Relaxed structures from a DFT study of Co(acac)2 adsorbed on Al/Co-terminated CoAl(110)

They can include metastable forms and reference structures, such as a clean host or a free molecule. Learned potentials proposed many of the starting structures, and made any amorphous part.

A slab (Al56C10Co57H14O4), relaxed in rev-vdW-DF2 with the first 56 atoms held:
141
Lattice="13.9062 0 0 -4.6354 11.472 0 0 0 27.5" pbc="T T F"
Al 0 0 6
Al 6.953 0 6
Co 4.635 0.819 6
Co 11.589 0.819 6
Al 2.318 1.639 6
Al 9.271 1.639 6
Co 0 2.458 6
Co 6.953 2.458 6
Al 4.635 3.278 6
Al 11.589 3.278 6
Co 2.318 4.097 6
Co 9.271 4.097 6
Al 0 4.917 6
Al 6.953 4.917 6
Co -2.318 5.736 6
Co 4.635 5.736 6
Al 2.318 6.555 6
Al 9.271 6.555 6
Co 0 7.375 6
Co 6.953 7.375 6
Al -2.318 8.194 6
Al 4.635 8.194 6
Co 2.318 9.014 6
Co 9.271 9.014 6
Al 0 9.833 6
Al 6.953 9.833 6
Co -2.318 10.653 6
Co 4.635 10.653 6
Al 3.477 0 8.007
Al 10.43 0 8.007
Co 1.159 0.819 8.007
Co 8.112 0.819 8.007
Al 5.794 1.639 8.007
Al 12.747 1.639 8.007
Co 3.477 2.458 8.007
Co 10.43 2.458 8.007
Al 1.159 3.278 8.007
Al 8.112 3.278 8.007
Co -1.159 4.097 8.007
Co 5.794 4.097 8.007
Al 3.477 4.917 8.007
Al 10.43 4.917 8.007
Co 1.159 5.736 8.007
Co 8.112 5.736 8.007
Al -1.159 6.555 8.007
Al 5.794 6.555 8.007
Co 3.477 7.375 8.007
Co 10.43 7.375 8.007
Al 1.159 8.194 8.007
Al 8.112 8.194 8.007
Co -1.159 9.014 8.007
Co 5.794 9.014 8.007
Al -3.477 9.833 8.007
Al 3.477 9.833 8.007
Co 1.159 10.653 8.007
Co 8.112 10.653 8.007
Al 0 0 10.024
Al 6.953 0 10.017
Co 4.635 0.824 9.992
Co 11.601 0.82 10.017
Al 2.314 1.635 10.031
Al 9.27 1.633 10.005
Co -0.007 2.447 10.019
Co 6.956 2.456 9.992
Al 4.642 3.281 10.004
Al 11.587 3.275 10.015
Co 2.324 4.098 9.989
Co 9.265 4.094 9.985
Al 0.007 4.918 10.001
Al 6.951 4.915 10.016
Co -2.318 5.736 9.982
Co 4.636 5.736 9.991
Al 2.32 6.557 10.016
Al 9.264 6.554 10.001
Co 0.006 7.378 9.985
Co 6.947 7.374 9.989
Al -2.316 8.197 10.015
Al 4.629 8.191 10.004
Co 2.315 9.016 9.992
Co 9.278 9.025 10.019
Al 0.001 9.839 10.004
Al 6.957 9.836 10.031
Co 4.636 10.649 9.992
Co -2.33 10.652 10.017
Co 8.123 0.825 11.939
Co 10.408 2.443 11.922
Co 3.513 2.481 11.927
Co -1.15 4.123 11.915
Co 5.789 4.089 11.938
Co 1.158 5.74 11.935
Co 8.113 5.732 11.935
Co 10.421 7.348 11.915
Co 3.482 7.382 11.938
Co -1.137 9.029 11.922
Co 5.758 8.991 11.927
Co 1.149 10.647 11.939
Co 1.123 0.788 11.976
Co 8.149 10.684 11.976
Al 3.48 0.012 12.109
Al 5.812 1.629 12.123
Al 1.179 3.286 12.082
Al 8.104 3.281 12.136
Al 3.477 4.934 12.128
Al 10.422 4.9 12.08
Al 5.794 6.538 12.128
Al -1.151 6.572 12.08
Al 1.167 8.191 12.136
Al 8.092 8.186 12.082
Al 3.459 9.843 12.123
Al 5.791 11.46 12.11
Al 12.716 1.685 12.29
Al -3.445 9.786 12.29
H -1.59 4.293 14.271
H 10.859 7.176 14.27
Co -4.636 11.471 14.318
O 13.015 1.655 14.417
O -3.744 9.815 14.417
H 3.84 2.489 14.562
H 5.43 8.982 14.566
O 1.691 0.704 14.657
O 7.579 10.766 14.66
C -0.401 2.714 15.035
C 9.672 8.755 15.036
C 1.919 1.854 15.182
C 7.352 9.616 15.185
C -1.377 3.815 15.257
C 10.649 7.655 15.256
C 0.929 2.835 15.407
C 8.343 8.634 15.409
C 3.35 2.142 15.499
C 5.922 9.327 15.503
H 11.571 3.416 15.619
H -2.298 8.053 15.616
H 3.87 1.228 15.815
H 5.403 10.24 15.822
H 1.233 3.758 15.9
H -0.985 4.582 15.936
H 10.258 6.888 15.936
H 8.039 7.711 15.901
H 3.458 2.935 16.25
H 5.815 8.533 16.253

A slab (Al56C10Co57H14O4), relaxed in rev-vdW-DF2 with the first 56 atoms held:
141
Lattice="13.9062 0 0 -4.6354 11.472 0 0 0 27.5" pbc="T T F"
Al 0 0 6
Al 6.953 0 6
Co 4.635 0.819 6
Co 11.589 0.819 6
Al 2.318 1.639 6
Al 9.271 1.639 6
Co 0 2.458 6
Co 6.953 2.458 6
Al 4.635 3.278 6
Al 11.589 3.278 6
Co 2.318 4.097 6
Co 9.271 4.097 6
Al 0 4.917 6
Al 6.953 4.917 6
Co -2.318 5.736 6
Co 4.635 5.736 6
Al 2.318 6.555 6
Al 9.271 6.555 6
Co 0 7.375 6
Co 6.953 7.375 6
Al -2.318 8.194 6
Al 4.635 8.194 6
Co 2.318 9.014 6
Co 9.271 9.014 6
Al 0 9.833 6
Al 6.953 9.833 6
Co -2.318 10.653 6
Co 4.635 10.653 6
Al 3.477 0 8.007
Al 10.43 0 8.007
Co 1.159 0.819 8.007
Co 8.112 0.819 8.007
Al 5.794 1.639 8.007
Al 12.747 1.639 8.007
Co 3.477 2.458 8.007
Co 10.43 2.458 8.007
Al 1.159 3.278 8.007
Al 8.112 3.278 8.007
Co -1.159 4.097 8.007
Co 5.794 4.097 8.007
Al 3.477 4.917 8.007
Al 10.43 4.917 8.007
Co 1.159 5.736 8.007
Co 8.112 5.736 8.007
Al -1.159 6.555 8.007
Al 5.794 6.555 8.007
Co 3.477 7.375 8.007
Co 10.43 7.375 8.007
Al 1.159 8.194 8.007
Al 8.112 8.194 8.007
Co -1.159 9.014 8.007
Co 5.794 9.014 8.007
Al -3.477 9.833 8.007
Al 3.477 9.833 8.007
Co 1.159 10.653 8.007
Co 8.112 10.653 8.007
Co 4.635 0.833 9.986
Co 11.594 0.819 9.988
Al 2.324 1.636 10.042
Al 9.277 1.638 10.004
Co 0.015 2.455 10.027
Co 6.939 2.479 10.007
Al 11.578 3.271 9.999
Co 9.26 4.098 9.983
Al -0.011 4.916 10.015
Al 6.939 4.911 10.037
Co 4.639 5.722 10.036
Co 11.576 5.729 9.985
Al 2.311 6.57 10.007
Al 9.265 6.551 10.009
Co -0.003 7.362 9.985
Co 6.96 7.372 9.979
Al -2.326 8.184 10.007
Al 4.65 8.217 9.994
Co 2.325 9.018 9.982
Co 9.267 9.007 9.986
Al 0.005 9.821 10.001
Al 6.959 9.836 10.005
Co -2.322 10.651 9.99
Co 4.646 10.663 9.989
Al -4.632 11.469 10.025
Al 2.329 11.468 10.002
Al 4.628 3.276 10.084
Co 2.324 4.083 10.064
Co 8.132 0.82 11.929
Co 10.435 2.453 11.936
Co -1.227 4.09 11.912
Co 8.107 5.736 11.937
Co 1.112 5.796 11.949
Co 10.412 7.354 11.942
Co 3.49 7.484 11.896
Co -1.17 8.984 11.929
Co 5.814 9.053 11.935
Co 1.19 10.62 11.924
Co 8.102 10.635 11.936
Co 1.188 0.777 11.985
Al 5.806 6.641 12.033
Al -1.095 11.383 12.031
Al 5.844 1.554 12.051
Al 12.728 1.619 12.091
Co 3.493 2.334 12.129
Al 8.157 3.242 12.057
Al 1.083 3.338 12.132
Al 10.402 4.91 12.125
Al 3.421 5.062 12.059
Al -1.192 6.554 12.092
Al 1.144 8.21 12.09
Al 8.11 8.193 12.143
Al -3.483 9.787 12.088
Al 3.504 9.879 12.136
Al 10.438 0.013 12.151
Co 5.777 4.081 12.19
H 6.632 4.483 13.574
H 1.066 0.587 13.937
C 4.417 3.914 13.932
O 3.588 5.036 13.93
C 2.45 2.312 13.967
O 1.452 3.297 13.969
C 3.834 2.606 14.123
Co 1.692 5.157 14.322
C 5.796 4.18 14.405
C 1.891 1.046 14.561
H 4.463 1.849 14.604
H 2.658 0.277 14.726
H 6.252 3.332 14.931
O -0.045 5.108 14.885
O 2.043 6.865 14.883
H 1.715 9.67 14.916
H 5.822 5.097 15.01
H 11.119 6.183 15.023
C -0.691 6.078 15.444
C 1.196 7.665 15.447
H 1.389 1.289 15.515
C -0.14 7.338 15.707
C -2.118 5.778 15.805
C 1.739 9.017 15.809
H 11.631 4.693 15.856
H 2.787 8.932 16.125
H -0.773 8.086 16.183
H 1.143 9.494 16.597
H -2.397 6.248 16.758

A slab (Al56C10Co57H14O4), relaxed in rev-vdW-DF2 with the first 56 atoms held:
141
Lattice="13.9062 0 0 -4.6354 11.472 0 0 0 27.5" pbc="T T F"
Al 0 0 6
Al 6.953 0 6
Co 4.635 0.819 6
Co 11.589 0.819 6
Al 2.318 1.639 6
Al 9.271 1.639 6
Co 0 2.458 6
Co 6.953 2.458 6
Al 4.635 3.278 6
Al 11.589 3.278 6
Co 2.318 4.097 6
Co 9.271 4.097 6
Al 0 4.917 6
Al 6.953 4.917 6
Co -2.318 5.736 6
Co 4.635 5.736 6
Al 2.318 6.555 6
Al 9.271 6.555 6
Co 0 7.375 6
Co 6.953 7.375 6
Al -2.318 8.194 6
Al 4.635 8.194 6
Co 2.318 9.014 6
Co 9.271 9.014 6
Al 0 9.833 6
Al 6.953 9.833 6
Co -2.318 10.653 6
Co 4.635 10.653 6
Al 3.477 0 8.007
Al 10.43 0 8.007
Co 1.159 0.819 8.007
Co 8.112 0.819 8.007
Al 5.794 1.639 8.007
Al 12.747 1.639 8.007
Co 3.477 2.458 8.007
Co 10.43 2.458 8.007
Al 1.159 3.278 8.007
Al 8.112 3.278 8.007
Co -1.159 4.097 8.007
Co 5.794 4.097 8.007
Al 3.477 4.917 8.007
Al 10.43 4.917 8.007
Co 1.159 5.736 8.007
Co 8.112 5.736 8.007
Al -1.159 6.555 8.007
Al 5.794 6.555 8.007
Co 3.477 7.375 8.007
Co 10.43 7.375 8.007
Al 1.159 8.194 8.007
Al 8.112 8.194 8.007
Co -1.159 9.014 8.007
Co 5.794 9.014 8.007
Al -3.477 9.833 8.007
Al 3.477 9.833 8.007
Co 1.159 10.653 8.007
Co 8.112 10.653 8.007
Al 6.948 0.015 10.004
Co 4.633 0.808 9.984
Co 11.596 0.816 9.979
Al 2.309 1.629 10.006
Al 9.285 1.661 9.996
Co -0.004 2.452 9.986
Co 6.96 2.463 9.982
Al 4.64 3.267 10.001
Al 11.595 3.281 10.005
Co 2.313 4.097 9.992
Co 9.282 4.108 9.988
Al 0.004 4.915 10.028
Al 6.965 4.912 10.001
Co -2.312 5.735 9.988
Co 4.635 5.75 9.986
Al 2.324 6.553 10.044
Al 9.278 6.554 10.004
Co 0.016 7.372 10.028
Co 6.94 7.395 10.005
Al -2.328 8.187 9.996
Co 9.262 9.016 9.982
Al -0.009 9.834 10.017
Al 6.941 9.827 10.036
Co -2.33 10.646 9.985
Co 4.641 10.64 10.036
Al 9.266 11.468 10.01
Al 4.629 8.192 10.083
Co 2.324 9 10.063
Co 1.144 0.801 11.942
Co 8.121 0.926 11.898
Co 3.463 2.429 11.929
Co 10.452 2.499 11.936
Co -1.17 4.08 11.936
Co 5.827 4.067 11.922
Co 8.132 5.735 11.928
Co 10.438 7.371 11.936
Co -1.231 9.006 11.909
Co 1.122 10.723 11.948
Co 8.107 10.652 11.937
Al 10.442 0.085 12.034
Al 3.541 4.828 12.032
Co 1.189 5.701 11.994
Al 5.843 6.47 12.048
Al 12.748 1.637 12.143
Al 5.776 1.66 12.089
Al 1.151 3.235 12.088
Al 8.141 3.322 12.131
Al -1.177 6.537 12.089
Co 3.488 7.257 12.129
Al 8.162 8.156 12.054
Al 1.08 8.267 12.137
Al -3.504 9.829 12.128
Al 3.428 9.974 12.053
Al -1.188 11.467 12.089
Al 10.438 4.932 12.151
Co 5.788 8.989 12.185
H 6.642 9.385 13.574
H 1.032 5.529 13.904
C 4.432 8.811 13.926
O 3.624 9.946 13.921
C 2.434 7.251 13.965
O 1.452 8.255 13.976
C 3.823 7.515 14.124
Co 1.742 10.116 14.319
C 5.812 9.061 14.402
C 1.852 5.987 14.541
H 4.437 6.747 14.607
H 2.61 5.213 14.724
O 6.804 0.341 14.859
H 6.486 3.199 14.904
H 6.268 8.201 14.909
O 0.009 10.143 14.897
H 5.842 9.966 15.026
H -2.68 11.334 15.023
C 5.998 1.183 15.422
C -0.59 11.149 15.447
H 1.327 6.23 15.483
C 4.652 0.915 15.693
C 6.6 2.514 15.766
C -2.028 10.918 15.814
H -2.232 9.842 15.886
H 7.675 2.406 15.961
H 4.054 1.695 16.164
H 6.101 2.972 16.63
H -2.286 11.419 16.757

A slab (Al56C10Co57H14O4), relaxed in rev-vdW-DF2 with the first 56 atoms held:
141
Lattice="13.9062 0 0 -4.6354 11.472 0 0 0 27.5" pbc="T T F"
Al 0 0 6
Al 6.953 0 6
Co 4.635 0.819 6
Co 11.589 0.819 6
Al 2.318 1.639 6
Al 9.271 1.639 6
Co 0 2.458 6
Co 6.953 2.458 6
Al 4.635 3.278 6
Al 11.589 3.278 6
Co 2.318 4.097 6
Co 9.271 4.097 6
Al 0 4.917 6
Al 6.953 4.917 6
Co -2.318 5.736 6
Co 4.635 5.736 6
Al 2.318 6.555 6
Al 9.271 6.555 6
Co 0 7.375 6
Co 6.953 7.375 6
Al -2.318 8.194 6
Al 4.635 8.194 6
Co 2.318 9.014 6
Co 9.271 9.014 6
Al 0 9.833 6
Al 6.953 9.833 6
Co -2.318 10.653 6
Co 4.635 10.653 6
Al 3.477 0 8.007
Al 10.43 0 8.007
Co 1.159 0.819 8.007
Co 8.112 0.819 8.007
Al 5.794 1.639 8.007
Al 12.747 1.639 8.007
Co 3.477 2.458 8.007
Co 10.43 2.458 8.007
Al 1.159 3.278 8.007
Al 8.112 3.278 8.007
Co -1.159 4.097 8.007
Co 5.794 4.097 8.007
Al 3.477 4.917 8.007
Al 10.43 4.917 8.007
Co 1.159 5.736 8.007
Co 8.112 5.736 8.007
Al -1.159 6.555 8.007
Al 5.794 6.555 8.007
Co 3.477 7.375 8.007
Co 10.43 7.375 8.007
Al 1.159 8.194 8.007
Al 8.112 8.194 8.007
Co -1.159 9.014 8.007
Co 5.794 9.014 8.007
Al -3.477 9.833 8.007
Al 3.477 9.833 8.007
Co 1.159 10.653 8.007
Co 8.112 10.653 8.007
Al -0.002 0.002 10.04
Co 4.642 0.792 10
Co 11.585 0.809 10.001
Al 2.312 1.636 9.997
Al 9.255 1.646 10.041
Co 6.961 2.439 10.006
Co 0.001 2.454 9.983
Al 4.618 3.281 9.998
Al 11.595 3.287 9.996
Co 2.308 4.092 9.986
Co 9.279 4.101 9.975
Al -0.001 4.914 10.014
Al 6.953 4.92 9.99
Co -2.309 5.739 9.987
Co 4.631 5.736 9.979
Al 2.31 6.541 9.989
Al 9.288 6.554 9.998
Co -0.007 7.375 9.975
Co 6.949 7.398 10.002
Al -2.315 8.197 9.994
Co 2.325 9.028 10.031
Co 9.267 9.04 9.991
Al 0.002 9.834 10.04
Co -2.317 10.653 9.983
Co 4.63 10.651 10.041
Al 4.657 8.189 10.051
Al 6.955 9.837 10.069
Al 2.318 11.469 10.094
Co 1.186 0.843 11.939
Co 3.436 2.44 11.919
Co 10.46 2.525 11.915
Co -1.165 4.095 11.936
Co 5.791 4.105 11.904
Co 1.165 5.733 11.932
Co 8.115 5.736 11.905
Co 3.456 7.269 11.907
Co 10.47 7.39 11.92
Co -1.196 8.987 11.934
Al 10.427 0.069 12.015
Al 5.711 1.695 12.005
Al 8.198 8.131 12.007
Al 1.117 8.159 12.024
Al 3.506 9.735 12.049
Al 12.769 1.659 12.062
Al 1.145 3.293 12.144
Al 8.126 3.359 12.051
Al 3.468 4.859 12.137
Al 10.439 4.96 12.134
Al -1.149 6.533 12.142
Al 5.792 6.505 12.072
Al -3.461 9.843 12.088
Co 8.118 10.651 12.101
Al -1.179 11.461 12.096
Co 8.034 0.958 12.182
Co 5.924 8.952 12.168
Co 1.147 10.632 12.152
O 3.203 9.641 13.903
C 1.833 9.959 14.008
C 6.98 0.995 14.119
C 7.018 9.138 14.108
O 5.677 9.222 14.136
Co 4.708 10.806 14.084
C 1.423 11.327 14.089
O 8.312 0.865 14.174
C 7.867 10.341 14.185
H 8.88 10.128 14.542
H 5.115 0.038 14.615
H 1.332 7.925 14.62
C 11.986 0.102 14.687
O 10.742 0.416 14.687
H 5.467 2.482 14.67
H 7.152 3.071 14.733
H 6.933 7.042 14.697
H 8.586 7.716 14.686
C 6.504 2.202 14.906
C 7.53 7.943 14.895
C 1.141 8.968 14.923
H 0.055 9.136 14.94
H 0.045 0.921 15.078
H 12.608 2.115 15.124
C 12.903 1.083 15.363
H 1.552 9.09 15.941
H 6.56 1.926 15.976
H 7.438 8.207 15.965
H 12.803 0.952 16.454
